Relaxed surfaces of BaO (P63/mmc)

Miller indices refer to the conventional cell with roughly a = 3.8 Å, c = 13.1 Å. A slab's termination, or an adsorbate's site, needn't be the most stable one. Unless it was free, the lattice is the bulk crystal's, which may come from another functional.

A (11-27) slab (64 Ba and 64 O atoms), relaxed in PBEsol:
128
Lattice="13.1963 0 0 3.2991 18.5646 0 0 0 26.4031" pbc="T T F"
Ba 12.918 4.319 7.85
O 12.022 2.165 8.344
O 5.294 1.685 8.434
Ba 7.751 18.081 8.382
Ba 14.555 18.247 8.371
Ba 3.358 13.274 8.57
Ba 9.966 13.257 8.605
O 9.005 15.54 8.741
O 15.558 15.632 8.664
O 11.172 5.466 9.031
Ba 5.284 8.25 8.994
Ba 11.896 8.32 8.968
O 11.034 10.636 9.048
O 4.432 10.664 9.024
Ba 3.604 3.344 9.051
Ba 9.823 3.109 9.284
O 4.32 5.766 9.353
O 2.335 0.349 9.518
O 9.167 0.446 9.462
Ba 4.422 16.667 9.684
Ba 11.009 16.734 9.652
O 1.028 4.327 9.922
Ba 6.467 11.739 9.9
Ba 13.074 11.726 9.937
O 5.303 14.05 9.855
O 11.894 14.078 9.865
O 7.425 8.826 10.124
O 13.966 9.021 10.111
Ba 8.793 6.679 10.302
Ba 2.182 6.771 10.278
Ba 6.724 1.781 10.378
Ba 13.469 1.761 10.459
O 7.849 4.218 10.647
O 15.49 18.02 10.689
O 15.405 12.924 10.785
Ba 7.645 15.269 10.831
Ba 14.211 15.306 10.751
O 8.871 17.901 10.769
O 8.786 12.834 10.856
Ba 3.129 10.398 11.127
Ba 9.715 10.372 11.151
O 10.934 7.851 11.264
O 4.33 8.066 11.383
O 4.401 2.996 11.51
Ba 12.137 5.337 11.462
Ba 5.601 5.362 11.47
O 10.936 2.96 11.635
Ba 3.397 0.439 11.871
Ba 9.964 0.403 11.93
O 11.972 16.469 12.043
O 5.425 16.429 12.08
O 12.046 11.396 12.264
O 5.533 11.514 12.275
Ba 4.297 13.963 12.252
Ba 10.905 13.955 12.264
O 1.183 6.353 12.636
Ba 6.543 8.964 12.552
Ba 13.123 8.968 12.561
O 7.866 6.571 12.731
Ba 2.329 4.012 12.858
Ba 8.865 3.953 12.929
O 1.188 1.63 13.043
O 7.778 1.472 13.157
O 15.315 15.138 13.246
Ba 3.305 17.578 13.192
Ba 9.891 17.596 13.211
O 8.709 14.98 13.36
Ba 7.568 12.597 13.545
Ba 14.228 12.657 13.474
O 2.031 10.038 13.672
Ba 9.97 7.641 13.842
O 8.714 10.257 13.767
Ba 3.354 7.646 13.851
Ba 12.188 2.655 14.139
O 4.364 5.096 14.128
O 11.048 5.214 14.139
Ba 5.6 2.647 14.151
O 4.473 0.18 14.324
O 11.122 0.141 14.36
Ba 6.5 16.17 14.532
Ba 13.129 16.207 14.473
O 12.158 13.65 14.768
Ba 4.296 11.248 14.934
Ba 10.957 11.273 14.941
O 5.496 13.614 14.893
O 5.567 8.544 15.02
O 12.159 8.759 15.139
Ba 6.769 6.212 15.276
Ba 13.379 6.238 15.252
O 1.111 3.776 15.547
Ba 2.252 1.341 15.572
O 7.688 3.686 15.618
O 4.325 17.273 15.634
Ba 8.882 1.304 15.652
O 10.902 17.154 15.714
O 15.244 12.391 15.756
Ba 9.625 14.849 15.944
Ba 3.173 14.829 16.025
Ba 7.715 9.839 16.125
Ba 14.301 9.93 16.101
O 9.127 7.589 16.292
O 2.472 7.784 16.279
O 11.2 2.532 16.538
O 4.594 2.56 16.548
Ba 3.43 4.871 16.504
Ba 10.02 4.884 16.466
O 8.869 12.282 16.481
Ba 8.775 18.508 16.719
Ba 15.384 18.44 16.751
O 13.927 16.164 16.941
O 7.562 16.261 16.885
O 5.577 10.843 17.05
Ba 13.271 13.501 17.119
O 5.465 5.946 17.379
O 12.059 5.974 17.355
Ba 11.198 8.29 17.435
Ba 4.613 8.36 17.409
O 11.921 11.144 17.372
Ba 6.293 13.266 17.352
O 7.535 0.978 17.739
O 0.893 1.07 17.662
Ba 6.539 3.336 17.833
Ba 13.128 3.353 17.798
O 4.603 14.925 17.969
Ba 11.838 16.928 18.032
Ba 5.446 17.094 18.021
O 11.071 14.445 18.059
Ba 10.176 12.291 18.553

A (10-10) slab (16 Ba and 16 O atoms), relaxed in PBEsol:
32
Lattice="3.8094 0 0 0 12.918 0 0 0 30.096" pbc="T T F"
Ba 1.905 9.689 8.186
O 0 8.182 9.107
O 0 11.195 9.107
Ba 1.905 0.005 10.127
Ba 1.905 6.454 10.127
O 0 1.416 11.272
O 0 5.043 11.272
Ba 0 9.689 11.333
Ba 1.905 3.23 12.082
O 1.905 7.994 12.215
O 1.905 11.383 12.215
Ba 0 0.022 13.419
Ba 0 6.437 13.419
O 1.905 1.651 14.448
O 1.905 4.808 14.448
Ba 1.905 9.689 14.609
Ba 0 3.23 15.487
O 0 8.11 15.648
O 0 11.267 15.648
Ba 1.905 6.481 16.677
Ba 1.905 12.896 16.677
O 0 1.535 17.881
O 0 4.924 17.881
Ba 0 9.689 18.014
Ba 1.905 3.23 18.763
O 1.905 7.875 18.824
O 1.905 11.502 18.824
Ba 0 6.464 19.969
Ba 0 12.913 19.969
O 1.905 1.723 20.989
O 1.905 4.736 20.989
Ba 0 3.23 21.91

A (10-12) slab (16 Ba and 16 O atoms), relaxed in PBEsol:
32
Lattice="3.8094 0 0 0 14.5056 0 0 0 28.0287" pbc="T T F"
O 0 8.688 8.424
Ba 0 6.457 9.172
Ba 1.905 9.772 9.355
Ba 0 2.759 9.624
O 1.905 4.443 9.565
O 1.905 0.601 10.105
Ba 0 13.519 10.271
O 1.905 7.456 10.861
O 0 11.007 11.326
Ba 1.905 5.097 12.116
O 0 3.146 12.168
Ba 0 8.476 12.463
Ba 1.905 1.331 12.635
O 0 13.885 12.711
Ba 1.905 11.776 12.917
O 0 6.06 13.859
O 1.905 9.445 14.169
Ba 0 3.729 15.111
O 1.905 1.62 15.317
Ba 0 14.174 15.394
Ba 1.905 7.029 15.566
Ba 0 10.408 15.913
O 1.905 12.359 15.86
O 1.905 4.499 16.703
O 0 8.05 17.168
Ba 1.905 1.986 17.758
O 0 0.399 17.924
Ba 1.905 12.746 18.405
O 0 11.062 18.464
Ba 0 5.733 18.674
Ba 1.905 9.048 18.857
O 1.905 6.818 19.605

A (10-14) slab (20 Ba and 20 O atoms), relaxed in PBEsol:
40
Lattice="3.8094 0 0 0 18.4667 0 0 0 26.5698" pbc="T T F"
Ba 0 0.598 8.125
O 1.905 2.176 8.371
Ba 0 4.614 8.646
Ba 0 13.817 8.714
O 0 16.279 8.675
O 1.905 6.271 9.051
Ba 0 8.453 9.419
O 0 10.952 9.367
Ba 1.905 16.754 10.224
O 1.905 14.031 10.377
O 0 0.369 10.643
Ba 1.905 11.359 10.931
Ba 1.905 2.217 10.979
O 0 4.118 11.135
O 1.905 8.658 11.322
Ba 1.905 6.018 11.701
Ba 0 14.378 12.539
O 1.905 16.244 12.919
O 0 11.785 13.011
Ba 0 9.037 13.285
Ba 0 18.27 13.285
O 0 6.288 13.559
O 1.905 1.829 13.651
Ba 0 3.695 14.031
Ba 1.905 12.055 14.869
O 1.905 9.415 15.248
O 0 13.955 15.435
Ba 1.905 6.714 15.639
Ba 1.905 15.856 15.59
O 0 17.705 15.927
O 1.905 4.043 16.193
Ba 1.905 1.319 16.346
O 0 7.122 17.203
Ba 0 9.62 17.15
O 1.905 11.802 17.519
O 0 1.794 17.894
Ba 0 4.257 17.856
Ba 0 13.46 17.923
O 1.905 15.897 18.199
Ba 0 17.475 18.444

A (10-11) slab (32 Ba and 32 O atoms), relaxed in PBEsol:
64
Lattice="7.6189 0 0 1.9047 13.3327 0 0 0 28.5859" pbc="T T F"
Ba 7.622 0.435 8.017
Ba 3.849 9.832 8.37
Ba 7.577 9.85 8.367
O 5.725 8.112 8.88
O 1.897 8.341 9.003
O 1.908 11.514 9.071
O 1.651 1.23 9.515
O 5.966 1.238 9.502
Ba 3.821 6.221 9.504
Ba 7.618 6.245 9.5
O 5.709 10.953 9.762
O 1.929 4.625 10.239
O 5.707 4.677 10.247
Ba 3.8 2.515 10.359
Ba 7.613 2.748 10.773
Ba 3.825 12.531 11.01
Ba 7.596 12.542 11.012
Ba 1.905 8.984 11.531
Ba 5.718 9.033 11.522
O 3.772 7.186 11.91
O 7.664 7.183 11.898
O 3.803 0.483 12.287
O 7.616 0.339 12.573
Ba 1.936 5.376 12.703
Ba 5.684 5.405 12.716
O 3.767 10.338 12.919
O 7.664 10.346 12.896
O 7.607 3.527 13.392
O 3.821 3.569 13.368
Ba 1.925 1.746 13.861
Ba 5.69 1.765 13.875
Ba 1.902 11.715 14.3
Ba 5.717 11.685 14.286
Ba 3.789 8.321 14.725
Ba 7.643 8.302 14.711
O 1.893 6.498 15.218
O 5.726 6.541 15.194
O 3.852 13.062 15.667
O 7.574 13.054 15.689
Ba 3.778 4.691 15.883
Ba 7.649 4.662 15.87
O 5.717 9.728 16.013
O 1.911 9.584 16.299
O 1.942 2.881 16.676
O 5.669 2.884 16.688
Ba 7.615 1.034 17.064
Ba 3.809 1.083 17.055
Ba 3.794 10.869 17.576
Ba 7.642 10.858 17.574
Ba 5.72 7.32 17.813
Ba 1.914 7.553 18.226
O 3.786 5.443 18.347
O 7.626 5.39 18.339
O 1.909 12.447 18.824
Ba 1.893 3.847 19.082
Ba 5.715 3.822 19.086
O 4.063 8.837 19.071
O 7.367 8.83 19.084
O 5.711 11.886 19.515
O 3.817 1.727 19.583
O 7.608 1.956 19.706
Ba 1.866 0.235 20.216
Ba 5.756 0.217 20.219
Ba 5.711 9.632 20.569

A (21-30) slab (36 Ba and 36 O atoms), relaxed in PBEsol:
72
Lattice="10.0788 0 0 0 12.918 0 0 0 27.438" pbc="T T F"
Ba 2.626 9.689 8.045
O 4.309 8.065 8.675
O 4.309 11.312 8.675
Ba 6.428 0.078 8.786
Ba 6.428 6.381 8.786
Ba 9.009 9.689 9.119
O 8.46 1.621 9.545
Ba 0.188 3.23 9.451
O 8.46 4.838 9.545
O 0.856 8.188 9.733
O 0.856 11.189 9.733
Ba 2.866 6.516 10.032
Ba 2.866 12.861 10.032
O 5.066 1.355 10.351
O 5.066 5.104 10.351
O 7.407 8.052 10.415
Ba 5.26 9.689 10.425
O 7.407 11.325 10.415
Ba 6.953 3.23 10.848
Ba 9.392 6.495 11.18
Ba 9.392 12.882 11.18
O 1.338 1.642 11.531
O 1.338 4.817 11.531
Ba 3.493 3.23 11.836
Ba 1.551 9.689 11.783
O 3.588 7.995 12.081
O 3.588 11.382 12.081
Ba 5.77 0.011 12.492
Ba 5.77 6.448 12.492
Ba 8.052 9.689 12.9
O 7.827 1.643 13.066
O 7.827 4.816 13.066
Ba 9.976 3.23 13.252
O 0.009 8.073 13.51
O 0.009 11.304 13.51
Ba 2.16 0 13.719
Ba 2.16 6.459 13.719
O 4.311 1.614 13.928
O 4.311 4.845 13.928
Ba 4.422 9.689 14.186
O 6.571 8.102 14.372
O 6.571 11.275 14.372
Ba 6.346 3.23 14.538
Ba 8.628 6.47 14.946
Ba 8.628 12.907 14.946
O 0.732 1.536 15.357
O 0.732 4.923 15.357
Ba 0.826 9.689 15.602
Ba 2.768 3.23 15.655
O 2.981 8.101 15.907
O 2.981 11.276 15.907
Ba 5.006 0.036 16.258
Ba 5.006 6.423 16.258
Ba 7.445 9.689 16.59
O 6.992 1.593 17.023
Ba 9.139 3.23 17.013
O 6.992 4.866 17.023
O 9.332 7.814 17.087
O 9.332 11.564 17.087
Ba 1.454 0.057 17.406
Ba 1.454 6.402 17.406
O 3.463 1.729 17.705
O 3.463 4.73 17.705
O 5.938 8.08 17.893
O 5.938 11.297 17.893
Ba 4.131 9.689 17.987
Ba 5.389 3.23 18.319
Ba 7.97 6.537 18.652
Ba 7.97 12.84 18.652
O 0.011 1.606 18.763
O 0.011 4.853 18.763
Ba 1.693 3.23 19.393

A (10-13) slab (32 Ba and 32 O atoms), relaxed in PBEsol with the first 22 atoms held:
64
Lattice="7.6189 0 0 1.9047 16.2736 0 0 0 26.2752" pbc="T T F"
Ba 1.905 3.009 11.274
Ba 5.714 3.009 11.274
O 3.809 8.85 11.593
O 7.619 8.85 11.593
Ba 3.809 6.242 12.365
Ba 7.619 6.242 12.365
O 3.809 3.634 13.138
O 7.619 3.634 13.138
Ba 1.905 9.474 13.456
Ba 5.714 9.474 13.456
O 3.809 11.436 13.574
O 7.619 11.436 13.574
Ba 1.905 13.375 13.674
Ba 5.714 13.375 13.674
O 3.809 15.314 13.775
O 7.619 15.314 13.775
Ba 3.809 1.003 13.893
Ba 7.619 1.003 13.893
O 1.905 6.843 14.211
O 5.714 6.843 14.211
Ba 1.905 4.235 14.984
Ba 5.714 4.235 14.984
Ba 7.62 1.159 8.438
O 7.617 7.345 8.441
Ba 5.716 13.439 8.421
Ba 1.905 13.477 8.429
Ba 3.807 0.963 8.465
O 3.798 15.166 8.481
O 7.632 15.165 8.481
O 2.057 2.836 8.635
O 5.563 2.833 8.639
Ba 3.81 4.716 8.691
Ba 7.62 5.055 8.803
O 1.888 10.998 9.339
O 5.728 11.001 9.324
Ba 1.819 8.507 9.632
Ba 5.801 8.51 9.631
O 2.014 5.51 10.451
O 5.608 5.507 10.454
Ba 3.807 11.461 10.868
Ba 7.619 11.539 10.891
O 5.724 13.661 10.888
O 7.622 1.13 10.953
O 1.897 13.626 10.954
Ba 3.802 15.403 11.092
Ba 7.63 15.423 11.089
O 3.806 1.065 11.171
O 1.756 1.686 15.978
O 5.868 1.682 15.975
Ba 3.814 7.336 16.059
Ba 7.617 7.402 16.077
O 1.861 9.417 16.073
O 5.772 9.385 16.078
O 5.709 13.293 16.185
Ba 3.794 11.231 16.272
Ba 7.626 11.253 16.29
O 1.934 13.175 16.305
O 3.811 4.835 16.509
Ba 3.881 15.061 16.559
Ba 7.551 15.065 16.556
O 7.618 4.668 16.679
Ba 3.812 2.225 17.486
Ba 7.62 2.512 17.527
O 5.726 16.158 17.728
